Relaxed surfaces of Ba5Bi3O (Fmmm)

Miller indices refer to the conventional cell with roughly a = 13.2 Å, b = 13.3 Å, c = 16.1 Å. A slab's termination, or an adsorbate's site, needn't be the most stable one. Unless it was free, the lattice is the bulk crystal's, which may come from another functional.

A (110) slab (30 Ba, 18 Bi and 6 O atoms), relaxed in r2SCAN with the first 18 atoms held:
54
Lattice="9.4265 0 0 0 15.9793 0 0 0 28.0956" pbc="T T F"
Ba 0.824 2.572 12.645
Bi 0.871 7.99 12.601
Ba 0.824 13.407 12.645
Ba 7.444 5.667 12.652
Ba 7.444 10.312 12.652
Bi 7.682 0 12.908
Ba 4.028 0 14.048
Bi 4.028 3.995 14.048
O 8.742 4.081 14.048
Ba 4.028 7.99 14.048
O 8.742 11.898 14.048
Bi 4.028 11.985 14.048
Bi 0.375 0 15.187
Ba 0.613 5.667 15.443
Ba 0.613 10.312 15.443
Ba 7.233 2.572 15.45
Bi 7.186 7.99 15.495
Ba 7.233 13.407 15.45
Bi 5.509 0 7.932
Ba 5.958 5.122 8.066
Bi 3.646 7.99 8.076
Ba 5.958 10.857 8.066
Ba 2.802 2.378 8.154
Ba 2.802 13.601 8.154
Ba 8.716 0 9.324
O 4.317 3.876 9.345
Ba 9.356 7.99 9.312
O 4.317 12.103 9.345
Bi 9.036 4.049 9.53
Bi 9.036 11.93 9.53
Bi 5.68 7.99 10.37
Ba 2.898 5.528 10.74
Ba 2.898 10.451 10.74
Bi 2.595 0 10.792
Ba 5.594 2.257 10.838
Ba 5.594 13.723 10.838
Bi 5.462 0 17.303
Ba 2.463 2.257 17.258
Ba 2.463 13.723 17.258
Ba 5.158 5.528 17.356
Ba 5.158 10.451 17.356
Bi 2.377 7.99 17.725
Bi 8.448 4.049 18.566
Bi 8.448 11.93 18.566
Ba 8.768 0 18.771
O 3.74 3.876 18.75
Ba 8.127 7.99 18.784
O 3.74 12.103 18.75
Ba 5.255 2.378 19.941
Ba 5.255 13.601 19.941
Ba 2.099 5.122 20.029
Bi 4.41 7.99 20.019
Ba 2.099 10.857 20.029
Bi 2.548 0 20.163

A (111) slab (40 Ba, 24 Bi and 8 O atoms), relaxed in r2SCAN:
72
Lattice="10.2488 0 0 -2.2084 17.0525 0 0 0 32.0563" pbc="T T F"
Ba 7.561 3.358 8.299
Ba 1.086 12.239 8.348
Ba 6.347 7.399 8.437
Bi 4.39 4.705 8.954
Bi 8.055 12.929 9.066
Ba 6.022 16.211 9.436
Ba 1.924 7.975 9.504
O 7.075 1.52 9.705
O 0.97 10.272 9.835
Ba 4.633 1.223 10.222
Bi 9.105 6.101 10.156
Bi 2.957 14.541 10.293
Ba 8.853 10.007 10.712
Bi 0.816 0.804 10.89
Bi 4.963 9.329 10.979
Ba 1.853 4.271 11.594
Ba 5.877 12.847 11.758
Ba 8.163 2.587 11.985
Ba 2.135 11.273 12.048
Ba -0.278 14.6 11.96
Ba 5.977 5.944 12.262
Bi 2.983 7.821 12.906
Bi 6.97 16.378 12.899
Ba -0.635 7.332 13.749
Ba 3.348 15.858 13.67
Bi 5.06 2.765 13.94
O 0.879 15.583 14.044
Bi -1.024 11.335 14.1
O 7.163 7.088 14.18
Ba 1.941 0.769 14.388
Ba 6.018 9.342 14.519
Bi -0.038 3.899 14.649
Bi 4.061 12.401 14.805
Ba 2.972 5.493 15.831
Ba 8.236 1.325 16.014
Ba 2.012 9.854 16.043
Ba 7.067 14.096 16.003
Ba 0.974 14.136 16.053
Ba 7.277 5.686 16.226
Bi 3.979 15.831 17.252
Bi 0.038 7.28 17.408
Ba 4.231 1.836 17.537
Ba 8.308 10.41 17.668
O 3.086 4.091 17.876
O 7.162 12.648 18.012
Bi -1.184 16.896 17.957
Bi 5.189 8.414 18.116
Ba 0.635 3.847 18.308
Ba 4.693 12.373 18.386
Bi 7.266 3.358 19.15
Bi 1.07 11.853 19.157
Ba 4.272 5.234 19.794
Ba 5.906 16.959 20.009
Ba 2.085 8.592 20.071
Ba 8.318 13.632 20.096
Ba 2.163 15.385 20.298
Ba 8.395 6.908 20.462
Bi 5.286 1.85 21.078
Bi -0.816 10.375 21.167
Ba 1.396 1.172 21.344
Ba 5.616 9.956 21.834
Bi 5.083 13.69 21.763
Bi 1.144 5.077 21.9
O 9.279 0.907 22.221
O 3.173 9.658 22.352
Ba 8.325 3.204 22.552
Ba 2.019 12.02 22.621
Bi -0.015 15.303 22.99
Bi 5.859 6.474 23.103
Ba 3.901 3.78 23.619
Ba 6.954 15.993 23.708
Ba 2.688 7.821 23.757

A (011) slab (20 Ba, 12 Bi and 4 O atoms), relaxed in r2SCAN with the first 12 atoms held:
36
Lattice="10.559 0 0 0 12.8378 0 0 0 26.2472" pbc="T T F"
Ba 7.803 1.906 12.03
Ba 7.803 10.932 12.03
Bi 4.656 0 12.12
Ba 0.933 0 12.495
O 9.003 0 13.067
Ba 3.789 3.209 13.124
Ba 3.789 9.628 13.124
O 9.133 6.419 13.18
Ba 6.645 6.419 13.752
Bi 2.921 6.419 14.128
Ba 10.334 4.513 14.217
Ba 10.334 8.324 14.217
Ba 8.544 3.276 8.255
O 2.711 12.642 8.402
Ba 0.371 12.169 8.466
Bi 7.351 0.254 8.741
Ba 3.835 1.836 9.073
Ba 4.31 10.939 9.064
Bi 6.015 4.838 10.327
Bi 5.992 7.95 10.468
Bi 0.674 3.313 10.59
Ba 2.788 6.444 10.604
Ba 9.248 6.605 10.735
Bi 0.855 9.547 10.82
Bi 6.723 3.128 15.428
Ba 8.889 0.186 15.512
Ba 4.789 0.025 15.644
Bi 6.904 9.732 15.657
Bi 1.586 1.531 15.779
Bi 1.563 11.257 15.92
Ba 3.267 4.52 17.183
Ba 3.743 8.255 17.175
Bi 0.227 6.673 17.506
Ba 7.207 5.75 17.782
O 4.867 6.223 17.845
Ba 9.592 9.695 17.992
